Relaxed structures from a DFT study of an O vacancy near the interface of HfO2/SiO2 on Si(001)

They can include metastable forms and reference structures, such as a clean host or a free molecule. Learned potentials proposed many of the starting structures, and made any amorphous part.

A periodic cell (H4Hf33O129Si122, charge +2), relaxed in r2SCAN:
288
Lattice="10.8885 0 0 0 10.8885 0 1.0762 -0.3654 37.9438" pbc="T T T"
O 2.859 2.744 0.176
Si 4.042 3.864 0.241
O 8.332 8.12 0.229
Si 9.474 9.274 0.215
Si 2.022 7.05 0.319
Si 1.594 1.741 0.384
Si 4.127 9.399 0.389
Si 7.527 1.807 0.516
Si 7.213 6.97 0.46
Si 9.206 3.594 0.569
Si 0.265 8.156 1.532
Si 2.846 0.062 1.605
Si 5.695 2.791 1.642
Si 8.5 0.034 1.699
Si 3.043 5.473 1.709
Si 5.652 8.204 1.736
Si 0.11 2.776 1.849
Si 8.33 5.387 1.788
Si 4.292 1.389 2.957
Si 1.582 4.165 3.05
Si 9.807 6.803 2.975
Si 1.548 9.541 2.984
Si 7.058 9.582 3.027
Si 6.945 4.112 3.148
Si 4.357 6.814 3.112
Si 9.796 1.305 3.183
Si 5.655 0.042 4.386
Si 2.953 2.749 4.384
Si 0.234 5.499 4.442
Si 2.932 8.204 4.396
Si 8.429 8.177 4.374
Si 0.276 -0.041 4.497
Si 8.369 2.72 4.454
Si 5.662 5.476 4.538
Si 1.627 1.383 5.79
Si 7.004 1.371 5.789
Si 4.275 4.09 5.809
Si 9.759 4.105 5.779
Si 7.08 6.846 5.803
Si 1.591 6.852 5.784
Si 9.76 9.507 5.8
Si 4.312 9.558 5.762
Si 8.387 0.006 7.139
Si 2.979 0.031 7.18
Si 0.241 2.743 7.156
Si 5.663 2.739 7.166
Si 2.934 5.482 7.16
Si 8.418 5.464 7.185
Si 0.231 8.169 7.186
Si 5.69 8.205 7.158
Si 9.743 1.375 8.493
Si 1.587 4.128 8.521
Si 7.028 4.096 8.518
Si 4.326 6.821 8.508
Si 1.602 9.539 8.514
Si 7.053 9.557 8.53
Si 4.342 1.387 8.551
Si 9.771 6.82 8.561
Si 5.723 0.035 9.923
Si 11.088 -0.006 9.859
Si 8.378 2.722 9.893
Si 2.987 2.8 9.881
Si 5.678 5.459 9.902
Si 11.126 5.459 9.936
Si 2.986 8.193 9.892
Si 8.393 8.185 9.923
Si 1.596 1.388 11.103
Si 9.706 4.099 11.243
Si 4.391 9.528 11.246
Si 7.057 1.383 11.332
Si 4.353 4.119 11.318
Si 1.631 6.836 11.256
Si 7.016 6.823 11.269
Si 9.738 9.553 11.292
Si 3.002 0.1 12.455
Si 11.101 2.668 12.488
Si 11.15 8.195 12.617
Si 8.368 -0.02 12.739
Si 5.715 2.757 12.734
Si 3.009 5.532 12.673
Si 8.349 5.462 12.659
Si 5.713 8.171 12.716
Si 1.569 4.056 13.757
Si 1.705 9.625 13.789
Si 4.314 1.325 13.981
Si 9.825 1.339 13.968
Si 9.781 6.827 13.952
Si 7.016 4.148 14.148
Si 4.291 6.908 14.157
Si 7.043 9.507 14.194
Si 2.674 2.554 15.147
Si 10.985 5.205 15.129
Si 0.604 0.212 15.236
Si 8.766 2.976 15.262
Si 3.31 8.789 15.282
Si 5.139 10.423 15.302
Si 5.877 5.801 15.549
Si 8.317 7.881 15.49
O 1.607 1.426 15.664
O 9.89 4.098 15.697
O 7.131 6.809 15.764
H 0.9 5.84 16.192
O 3.148 3.39 16.45
O 8.234 2.189 16.578
O 11.238 10.247 16.601
H 5.426 -0.029 16.696
O 2.519 8.653 16.726
O 9.006 8.121 16.949
O 5.263 5.635 17.047
Si 1.322 9.369 17.594
O 6.678 3.754 17.901
Si 2.695 3.429 18.022
O 10.087 5.909 17.976
Si 7.951 2.766 18.079
O 1.179 4.048 18.116
Si 9.842 7.497 18.214
O 11.276 8.244 18.27
Si 5.475 4.737 18.422
O 9.368 3.436 18.528
O 2.732 1.921 18.57
O 3.939 4.217 18.722
Si 10.596 4.52 18.69
O 2.018 10.29 18.707
O 7.4 1.59 19.01
Si 2.104 0.798 19.542
O 9 7.73 19.592
O 0.592 1.304 19.868
O 6.645 10.091 19.938
Si 7.527 0.55 20.241
O 10.771 4.807 20.248
O 9.136 0.275 20.332
Si 6.309 5.127 20.635
O 2.963 0.601 20.878
Si 10.38 1.042 21.006
O 7.789 4.537 20.968
O 6.298 6.658 21.231
Si 9.154 7.983 21.194
Hf 5.933 8.812 21.259
O 5.252 4.148 21.438
O 3.214 5.757 21.623
O 10.295 8.97 21.571
O 7.109 1.167 21.659
O 9.988 2.418 21.841
Hf 9.663 4.454 21.795
O 4.082 8.242 21.811
O 9.281 6.569 22.027
O 7.786 8.529 21.991
O 1.492 7.701 22.103
O 2.81 3.145 22.153
Si 3.848 4.369 22.175
O 11.012 0.286 22.292
Si 2.959 7.189 22.319
O 5.341 10.286 22.545
Hf 3.125 1.046 22.802
O 11.239 4.802 23.11
Hf 11.536 9.238 23.093
Hf 7.514 6.619 23.229
O 2.54 9.956 23.262
Hf 6.539 0.834 23.532
O 4.881 1.974 23.571
O 1.544 1.816 23.711
O 3.787 4.614 23.827
O 6.418 5.013 23.775
Hf 10.392 1.541 23.919
O 8.807 4.838 23.867
O 5.821 7.603 23.911
O 8.367 1.98 23.984
O 3.291 7.218 23.996
Hf 1.798 3.832 24.147
Hf 4.384 9.192 24.08
O 11.391 7.826 24.617
Hf 10.367 6.026 24.675
O 8.633 7.406 24.71
O 10.591 10.606 24.695
Hf 4.994 5.934 24.942
O 6.169 10.126 24.869
O 3.674 0.35 25.018
Hf 7.457 3.604 24.97
O 10.949 3.07 25.23
O 1.317 5.484 25.426
O 6.542 1.661 25.532
Hf 4.504 2.208 25.713
O 2.672 3.012 25.873
O 5.546 4.019 25.888
Hf 2.099 7.314 25.963
O 3.67 8.768 25.982
O 6.628 6.287 26.291
O 3.703 6.021 26.464
O 8.56 9.754 26.47
O 9.723 5.99 26.551
Hf 6.778 -0.256 26.731
Hf 8.245 7.575 26.726
O 1.412 0.771 26.82
O 1.234 9.116 26.825
Hf 10.475 10.417 26.75
O 7.947 3.756 26.865
Hf 2.977 10.468 26.862
O 9.881 1.447 27.009
Hf 0.893 2.71 27.122
O 4.645 0.876 27.327
O 6.461 8.807 27.534
Hf 6.456 4.911 27.848
O 1.883 6.892 28.028
O 9.932 7.933 27.969
O 7.224 1.121 28.168
O 10.341 3.914 28.169
Hf 8.827 2.495 28.339
O 2.194 3.787 28.293
O 4.861 3.643 28.403
Hf 3.323 5.473 28.448
O 7.975 6.169 28.503
Hf 9.907 5.859 28.7
O 5.173 6.378 28.814
O 2.73 9.703 28.82
O 10.575 10.325 28.84
Hf 11.677 8.51 28.932
Hf 5.554 1.865 29.172
O 0.887 1.863 29.327
O 7.251 3.469 29.372
Hf 5.733 8.315 29.36
O 5.359 10.465 29.628
O 3.689 1.495 29.883
O 11.012 6.945 30.084
O 9.231 1.874 30.24
Hf 2.322 2.966 30.169
O 2.868 5.115 30.349
O 7.345 8.199 30.353
Hf 10.857 0.488 30.546
Hf 3.551 10.345 30.479
O 9.498 4.653 30.725
O 0.904 9.362 30.846
O 4.366 8.458 30.865
O 5.822 2.486 31.215
Hf 7.89 3.24 31.352
O 1.906 0.857 31.591
O 1.029 3.69 31.629
Si 10.548 4.502 31.933
Si 7.678 8.412 31.917
O 3.478 3.387 32.044
O 7.049 4.92 32.07
Hf 11.131 7.866 32.087
O 2.364 7.213 32.237
O 9.141 7.859 32.195
O 9.853 0.088 32.251
O 7.425 9.96 32.295
Hf 2.484 5.187 32.417
Si 4.801 2.596 32.483
O 7.791 1.722 32.626
O 11.205 5.818 32.592
O 6.475 7.593 32.745
O 3.185 9.839 32.677
Si 8.382 0.252 32.891
O 4.223 1.129 32.896
O 4.699 5.944 32.931
Hf 4.032 7.955 32.916
Si 2.715 0.474 32.967
O 9.754 3.593 33.061
Si 6.349 5.94 33.071
O 5.415 3.313 33.823
O 11.188 8.703 33.904
O 1.907 0.777 34.306
O 2.402 5.196 34.398
O 8.248 0.068 34.526
O 7.163 5.84 34.497
Si 9.97 3.443 34.704
O 3.396 7.625 34.8
O 11.49 2.886 35.084
O 8.784 2.516 35.269
Si 5.098 2.794 35.339
O 9.622 4.912 35.284
O 9.244 7.468 35.251
Si 10.748 8.129 35.325
Si 1.939 1.958 35.416
O 3.473 2.539 35.351
Si 8.469 6.058 35.441
Si 2.425 6.457 35.397
Si 7.801 1.246 35.525
O 6.188 1.578 35.524
O 11.814 6.987 35.75
O 5.427 3.805 36.598
O 10.793 9.225 36.579
O 1.852 1.274 36.903
O 2.873 5.891 36.878
O 8.142 0.78 37.043
O 7.859 5.997 36.964
H 5.854 9.609 37.13
H 10.798 3.684 37.209
O 4.121 7.894 37.883

A periodic cell (H4Hf33O129Si122, charge +1, net moment 1 μB), relaxed in r2SCAN:
288
Lattice="10.8885 0 0 0 10.8885 0 1.0762 -0.3654 37.9438" pbc="T T T"
O 2.856 2.749 0.122
O 8.32 8.128 0.181
Si 9.47 9.277 0.239
Si 4.04 3.87 0.253
Si 2.016 7.06 0.346
Si 1.599 1.746 0.396
Si 4.111 9.403 0.389
Si 7.525 1.811 0.533
Si 7.212 6.977 0.475
Si 9.197 3.599 0.573
Si 0.257 8.165 1.519
Si 2.841 0.072 1.593
Si 5.689 2.802 1.619
Si 8.502 0.042 1.691
Si 3.046 5.484 1.697
Si 5.645 8.216 1.715
Si 0.115 2.79 1.831
Si 8.328 5.403 1.779
Si 4.286 1.407 2.953
Si 9.799 6.821 2.981
Si 1.541 9.557 2.978
Si 7.045 9.6 3.023
Si 6.938 4.127 3.134
Si 1.575 4.187 3.052
Si 4.354 6.833 3.107
Si 9.795 1.325 3.175
Si 5.646 0.062 4.366
Si 8.362 2.741 4.423
Si 2.949 2.773 4.36
Si 0.232 5.525 4.428
Si 2.927 8.224 4.368
Si 8.419 8.201 4.352
Si 0.274 -0.016 4.475
Si 5.664 5.502 4.511
Si 4.298 9.583 5.749
Si 1.623 1.411 5.777
Si 6.995 1.403 5.77
Si 4.271 4.124 5.788
Si 9.745 4.13 5.763
Si 1.583 6.889 5.771
Si 7.071 6.873 5.79
Si 9.75 9.539 5.78
Si 8.384 0.046 7.101
Si 0.231 2.774 7.122
Si 5.66 2.78 7.133
Si 2.93 5.519 7.121
Si 5.678 8.235 7.125
Si 2.97 0.062 7.154
Si 8.41 5.495 7.157
Si 0.224 8.21 7.157
Si 4.328 1.438 8.517
Si 9.739 1.407 8.474
Si 7.026 4.129 8.507
Si 1.575 4.172 8.481
Si 4.306 6.861 8.486
Si 9.759 6.861 8.531
Si 1.583 9.583 8.505
Si 7.044 9.601 8.487
Si 11.077 0.04 9.849
Si 2.957 2.84 9.833
Si 5.722 0.092 9.852
Si 8.393 2.76 9.867
Si 5.661 5.5 9.857
Si 11.121 5.505 9.883
Si 2.963 8.232 9.864
Si 8.39 8.247 9.867
Si 1.569 1.458 11.107
Si 9.742 4.138 11.219
Si 1.585 6.884 11.241
Si 7.008 6.887 11.196
Si 4.37 9.617 11.175
Si 7.066 1.405 11.29
Si 4.313 4.164 11.265
Si 9.723 9.597 11.286
Si 2.986 0.154 12.406
Si 11.109 2.732 12.53
Si 8.373 5.541 12.536
Si 5.697 2.79 12.621
Si 2.967 5.572 12.621
Si 11.117 8.245 12.621
Si 5.704 8.274 12.589
Si 8.369 0.028 12.736
Si 1.675 9.717 13.775
Si 4.352 1.35 13.927
Si 1.584 4.123 13.853
Si 7.023 4.211 13.95
Si 9.79 1.414 14.02
Si 9.722 6.862 13.956
Si 4.255 7.04 13.979
Si 7.01 9.529 14.155
Si 2.754 2.547 15.12
Si 10.894 5.235 15.149
Si 0.609 0.307 15.232
Si 8.638 3.058 15.221
Si 5.825 5.842 15.188
Si 3.28 8.845 15.229
Si 5.12 10.441 15.266
Si 8.185 7.871 15.464
O 1.658 1.497 15.736
O 9.779 4.141 15.748
O 6.994 6.793 15.824
H 0.765 5.888 16.239
O 7.871 2.354 16.496
O 4.919 5.347 16.486
O 11.228 10.329 16.598
H 5.395 0.008 16.661
O 3.324 3.224 16.653
O 2.483 8.674 16.686
O 8.862 8.179 16.932
Si 4.632 4.155 17.485
Si 1.28 9.379 17.543
Si 7.529 2.781 18.02
O 6.031 3.53 17.952
O 0.786 3.883 17.956
O 9.915 5.967 17.958
Si 2.305 3.38 18.115
Si 9.728 7.568 18.17
O 11.192 8.258 18.18
O 8.855 3.628 18.47
O 3.492 4.407 18.636
Si 10.232 4.513 18.595
O 2.53 1.944 18.73
O 1.963 10.258 18.712
O 7.244 1.536 18.975
Si 1.969 0.704 19.626
O 8.952 7.813 19.588
O 11.334 1.174 19.931
O 10.583 4.672 20.144
O 6.558 10.092 20.08
Si 7.366 0.608 20.309
O 8.969 0.356 20.507
O 2.861 0.532 20.931
Si 10.284 1.028 21.133
Si 9.158 8.004 21.187
O 5.107 4.104 21.338
O 7.799 4.268 21.3
O 6.404 6.562 21.363
Hf 5.893 8.784 21.397
O 3.077 5.725 21.584
O 4.046 8.143 21.561
O 10.321 8.968 21.563
O 6.893 1.318 21.663
Si 6.423 4.971 21.685
Hf 9.736 4.462 21.877
O 10.048 2.43 21.977
O 9.278 6.575 22.006
O 2.705 3.095 22.146
Si 3.703 4.339 22.108
O 1.476 7.695 22.127
O 7.83 8.543 22.071
Si 2.954 7.19 22.266
O 10.949 0.249 22.392
O 5.217 10.305 22.608
Hf 3.143 0.975 22.853
Hf 11.537 9.205 23.138
O 11.283 4.797 23.185
O 2.547 9.905 23.339
O 6.423 5.071 23.388
Hf 7.662 6.842 23.403
Hf 6.522 0.969 23.587
O 4.737 1.955 23.708
O 1.593 1.742 23.819
O 3.768 4.629 23.751
O 8.807 4.945 23.943
O 3.363 7.242 23.944
O 5.849 7.684 23.877
Hf 10.451 1.465 24.054
O 8.46 1.849 24.087
Hf 1.844 3.759 24.209
Hf 4.409 9.27 24.236
O 11.488 7.763 24.659
Hf 7.504 3.54 24.84
Hf 4.986 5.921 24.844
Hf 10.451 5.977 24.789
O 8.843 7.538 24.807
O 10.667 10.508 24.777
O 6.212 10.128 24.893
O 3.703 0.269 25.158
O 10.989 3.082 25.285
O 1.404 5.439 25.503
O 5.608 4.045 25.643
O 6.553 1.595 25.682
Hf 4.579 2.2 25.909
O 2.715 2.987 25.922
O 6.762 6.211 26.049
Hf 2.152 7.296 25.986
O 3.709 8.701 26.094
O 3.804 5.991 26.423
O 9.786 5.957 26.633
O 8.589 9.724 26.556
O 7.944 3.636 26.828
Hf 8.292 7.577 26.804
Hf 10.495 10.38 26.822
Hf 6.773 10.593 26.77
O 1.45 0.74 26.888
O 1.246 9.061 26.895
O 9.927 1.422 27.002
Hf 2.99 10.41 26.964
Hf 0.933 2.679 27.18
O 4.737 0.67 27.418
O 6.493 8.692 27.542
Hf 6.495 4.805 27.671
O 5.009 3.295 27.984
O 1.96 6.876 28.058
O 9.921 7.892 28.069
O 10.368 3.882 28.205
O 7.323 0.999 28.25
Hf 8.837 2.452 28.335
O 2.283 3.727 28.327
Hf 3.316 5.459 28.45
O 7.936 6.111 28.436
Hf 9.881 5.8 28.774
O 5.21 6.227 28.757
O 2.729 9.654 28.919
O 10.593 10.294 28.89
Hf 11.687 8.466 29.004
Hf 5.635 1.74 29.183
O 0.912 1.833 29.344
O 7.237 3.428 29.347
Hf 5.764 8.177 29.366
O 5.444 10.375 29.682
O 3.739 1.44 29.875
O 11.07 6.856 30.102
Hf 2.359 2.896 30.211
O 9.261 1.881 30.25
O 3.002 5.029 30.355
O 7.362 8.078 30.373
Hf 3.646 10.293 30.524
Hf 10.87 0.466 30.591
O 9.486 4.66 30.724
O 4.394 8.361 30.85
O 11.729 9.313 30.901
O 5.797 2.511 31.195
Hf 7.879 3.218 31.347
O 1.929 0.821 31.594
O 1.027 3.691 31.586
Si 10.541 4.477 31.932
Si 7.686 8.35 31.935
O 3.442 3.306 32.108
O 7.062 4.902 32.069
O 2.376 7.161 32.233
O 9.148 7.795 32.21
Hf 11.137 7.819 32.155
O 9.844 0.094 32.275
O 7.445 9.908 32.265
Hf 2.487 5.141 32.442
Si 4.809 2.558 32.5
O 7.74 1.672 32.573
O 11.205 5.77 32.626
O 3.211 9.788 32.66
O 6.474 7.555 32.77
Si 8.357 0.223 32.892
O 4.267 1.056 32.851
O 4.71 5.891 32.942
Hf 4.047 7.893 32.938
Si 2.745 0.429 32.973
O 9.745 3.544 33.03
Si 6.36 5.895 33.097
O 5.431 3.275 33.825
O 11.186 8.694 33.924
O 1.939 0.729 34.306
O 2.417 5.175 34.403
O 8.198 0.042 34.515
O 7.174 5.797 34.508
Si 9.968 3.402 34.691
O 3.396 7.591 34.791
O 11.492 2.838 35.034
O 8.768 2.479 35.216
O 9.25 7.436 35.233
O 3.472 2.519 35.308
O 9.628 4.877 35.25
Si 1.946 1.924 35.419
Si 5.097 2.782 35.36
Si 2.426 6.429 35.425
Si 10.743 8.115 35.357
Si 7.787 1.22 35.541
O 6.176 1.555 35.532
Si 8.481 6.026 35.461
O 11.81 6.956 35.726
O 5.424 3.81 36.588
O 10.802 9.214 36.583
O 1.857 1.259 36.896
O 2.872 5.884 36.893
O 8.162 0.773 37.041
O 7.877 5.971 36.97
H 5.834 9.613 37.123
H 10.764 3.663 37.191
O 4.104 7.903 37.855

A periodic cell (H4Hf33O129Si122, charge +1, net moment 1 μB), relaxed in r2SCAN:
288
Lattice="10.8885 0 0 0 10.8885 0 1.0762 -0.3654 37.9438" pbc="T T T"
O 2.855 2.72 0.151
O 8.325 8.099 0.206
Si 9.468 9.254 0.23
Si 4.036 3.844 0.256
Si 2.015 7.036 0.335
Si 1.591 1.72 0.393
Si 4.117 9.378 0.402
Si 7.52 1.787 0.528
Si 7.208 6.951 0.474
Si 9.196 3.572 0.58
Si 0.257 8.139 1.53
Si 2.838 0.043 1.607
Si 5.688 2.772 1.639
Si 8.495 0.014 1.697
Si 3.038 5.456 1.706
Si 5.646 8.184 1.738
Si 0.108 2.757 1.847
Si 8.323 5.372 1.792
Si 4.286 1.373 2.965
Si 9.801 6.788 2.985
Si 1.542 9.523 2.991
Si 7.051 9.566 3.034
Si 1.575 4.15 3.058
Si 4.352 6.795 3.12
Si 9.791 1.288 3.185
Si 6.939 4.093 3.152
Si 5.649 0.025 4.386
Si 2.948 2.736 4.382
Si 0.231 5.486 4.443
Si 2.928 8.187 4.394
Si 8.424 8.164 4.373
Si 8.365 2.703 4.45
Si 5.659 5.461 4.539
Si 0.271 10.833 4.497
Si 1.624 1.37 5.794
Si 6.999 1.358 5.793
Si 4.27 4.076 5.814
Si 9.753 4.09 5.782
Si 1.586 6.84 5.79
Si 7.077 6.834 5.808
Si 4.307 9.543 5.768
Si 9.754 9.494 5.804
Si 8.383 -0.005 7.138
Si 2.976 0.02 7.179
Si 0.238 2.732 7.154
Si 5.66 2.727 7.165
Si 2.93 5.471 7.16
Si 8.416 5.452 7.184
Si 0.227 8.158 7.186
Si 5.686 8.194 7.158
Si 9.74 1.365 8.495
Si 1.583 4.118 8.525
Si 7.025 4.086 8.521
Si 4.322 6.811 8.511
Si 1.598 9.529 8.518
Si 7.05 9.548 8.535
Si 4.338 1.378 8.555
Si 9.768 6.809 8.566
Si 5.721 0.028 9.922
Si 11.087 -0.014 9.857
Si 8.378 2.714 9.889
Si 2.985 2.792 9.881
Si 5.676 5.451 9.898
Si 11.124 5.45 9.937
Si 2.984 8.185 9.889
Si 8.392 8.178 9.922
Si 1.592 1.382 11.109
Si 9.704 4.089 11.248
Si 4.385 9.526 11.25
Si 7.058 1.379 11.333
Si 4.351 4.115 11.321
Si 1.63 6.83 11.26
Si 7.013 6.815 11.271
Si 9.739 9.547 11.296
Si 2.998 0.093 12.454
Si 11.1 2.663 12.488
Si 11.153 8.193 12.617
Si 8.372 -0.021 12.737
Si 5.717 2.755 12.73
Si 3.011 5.53 12.673
Si 8.347 5.456 12.652
Si 5.71 8.169 12.709
Si 1.573 4.05 13.76
Si 1.701 9.626 13.804
Si 9.779 6.822 13.948
Si 4.314 1.323 13.977
Si 9.824 1.338 13.98
Si 7.015 4.147 14.155
Si 4.292 6.912 14.161
Si 7.045 9.502 14.189
Si 2.682 2.55 15.142
Si 10.982 5.201 15.117
Si 0.606 0.217 15.24
Si 8.766 2.979 15.261
Si 3.317 8.797 15.286
Si 5.142 10.421 15.292
Si 5.881 5.81 15.534
Si 8.318 7.881 15.479
O 1.613 1.43 15.674
O 9.891 4.1 15.712
O 7.138 6.81 15.79
H 0.896 5.841 16.181
O 3.161 3.375 16.457
O 8.244 2.2 16.595
O 11.251 10.274 16.629
H 5.426 -0.03 16.688
O 2.543 8.688 16.75
O 9.02 8.133 16.939
O 5.25 5.648 17.035
Si 1.338 9.395 17.611
O 6.695 3.793 17.9
Si 2.707 3.429 18.022
O 10.1 5.926 17.984
Si 7.957 2.794 18.082
O 1.19 4.051 18.122
Si 9.856 7.517 18.202
O 11.29 8.262 18.28
Si 5.475 4.761 18.404
O 2.745 1.932 18.605
O 9.374 3.456 18.552
O 3.948 4.226 18.724
Si 10.611 4.536 18.685
O 2.018 10.302 18.755
O 7.387 1.645 19.041
Si 2.111 0.815 19.579
O 9.01 7.753 19.585
O 0.597 1.333 19.892
O 6.633 10.14 19.949
O 10.79 4.828 20.247
O 9.127 0.316 20.337
Si 7.517 0.597 20.261
Si 6.298 5.173 20.617
O 2.954 0.635 20.932
Si 10.371 1.077 21.012
O 7.782 4.6 20.982
O 6.28 6.709 21.209
Si 9.16 8.016 21.182
Hf 5.929 8.858 21.261
O 5.24 4.198 21.427
O 3.196 5.801 21.599
O 10.288 9.014 21.568
O 7.104 1.191 21.69
Hf 9.668 4.491 21.779
O 4.076 8.288 21.822
O 9.974 2.453 21.853
O 9.295 6.608 22.03
O 7.786 8.557 21.978
O 1.491 7.762 22.082
O 2.809 3.183 22.174
Si 3.838 4.418 22.165
O 10.987 0.321 22.308
Si 2.948 7.23 22.303
O 5.313 10.334 22.554
Hf 3.157 1.103 22.856
O 11.236 4.82 23.118
Hf 11.531 9.283 23.088
Hf 7.509 6.651 23.2
O 2.535 10.003 23.314
Hf 6.501 0.871 23.562
O 4.896 2.036 23.609
O 1.533 1.845 23.72
O 6.408 5.065 23.736
O 3.766 4.69 23.809
Hf 10.379 1.579 23.922
O 8.798 4.851 23.857
O 5.811 7.635 23.895
O 8.344 2.002 24
O 3.267 7.255 23.985
Hf 4.376 9.22 24.073
Hf 1.813 3.851 24.153
O 11.371 7.841 24.593
Hf 10.348 6.034 24.672
O 8.613 7.403 24.712
O 10.578 10.639 24.699
Hf 7.438 3.631 24.924
Hf 4.982 5.973 24.921
O 6.166 10.124 24.866
O 3.689 0.419 25.086
O 10.949 3.099 25.241
O 1.304 5.507 25.431
O 6.525 1.66 25.59
O 5.551 4.076 25.808
O 2.681 3.034 25.875
Hf 2.07 7.34 25.923
Hf 4.545 2.252 25.969
O 3.652 8.766 25.972
O 6.608 6.282 26.289
O 3.681 6.037 26.461
O 8.553 9.722 26.48
O 9.716 6.001 26.557
Hf 8.224 7.557 26.731
Hf 10.448 10.437 26.741
Hf 6.742 10.598 26.738
O 1.415 0.782 26.842
O 7.942 3.741 26.833
O 1.19 9.114 26.82
Hf 2.964 10.449 26.86
O 9.887 1.468 26.997
Hf 0.897 2.717 27.114
O 4.721 0.654 27.388
O 6.441 8.763 27.559
Hf 6.419 4.832 27.781
O 4.97 3.233 28.04
O 1.824 6.915 28.016
O 9.872 7.911 28.027
O 7.296 1.032 28.193
O 10.345 3.918 28.172
Hf 8.819 2.495 28.33
O 2.248 3.772 28.291
Hf 3.205 5.541 28.433
O 7.926 6.109 28.486
Hf 9.864 5.849 28.721
O 5.128 6.247 28.805
O 2.703 9.671 28.826
O 10.546 10.336 28.839
Hf 11.619 8.518 28.944
Hf 5.613 1.693 29.212
O 0.887 1.866 29.33
O 7.212 3.432 29.362
Hf 5.716 8.213 29.365
O 5.383 10.399 29.707
O 3.692 1.445 29.87
O 11.01 6.922 30.091
O 9.231 1.888 30.234
Hf 2.337 2.933 30.176
O 2.906 5.072 30.348
O 7.316 8.118 30.371
Hf 10.844 0.493 30.549
Hf 3.537 10.297 30.481
O 9.474 4.652 30.722
O 4.327 8.38 30.835
O 11.749 9.352 30.854
O 5.791 2.489 31.211
Hf 7.866 3.235 31.346
O 1.904 0.837 31.588
O 1.014 3.683 31.601
Si 10.53 4.483 31.925
Si 7.662 8.38 31.928
O 3.447 3.345 32.07
O 7.038 4.915 32.069
Hf 11.118 7.845 32.103
O 9.836 0.094 32.248
O 2.346 7.184 32.237
O 9.127 7.831 32.198
O 7.422 9.937 32.269
Hf 2.463 5.158 32.424
Si 4.788 2.574 32.498
O 7.758 1.699 32.592
O 11.188 5.792 32.596
O 3.182 9.811 32.656
O 6.456 7.579 32.769
Si 8.36 0.238 32.883
O 4.228 1.095 32.894
O 4.689 5.918 32.933
Hf 4.018 7.92 32.921
Si 2.716 0.45 32.966
O 9.742 3.564 33.045
Si 6.338 5.919 33.088
O 5.407 3.294 33.829
O 11.169 8.688 33.907
O 1.908 0.745 34.304
O 2.398 5.178 34.395
O 8.216 0.052 34.511
O 7.154 5.814 34.504
Si 9.961 3.415 34.697
O 3.38 7.602 34.79
O 11.482 2.853 35.062
O 8.767 2.49 35.241
O 9.232 7.444 35.242
O 3.461 2.52 35.334
O 9.614 4.887 35.266
Si 10.732 8.111 35.336
Si 1.932 1.928 35.421
Si 5.086 2.779 35.354
Si 2.413 6.434 35.408
Si 7.786 1.226 35.532
O 6.174 1.558 35.523
Si 8.462 6.033 35.453
O 11.798 6.96 35.731
O 5.417 3.791 36.601
O 10.788 9.202 36.582
O 1.848 1.249 36.901
O 2.863 5.879 36.881
O 8.145 0.765 37.038
O 7.859 5.969 36.97
H 5.847 9.59 37.143
H 10.772 3.649 37.207
O 4.114 7.876 37.873
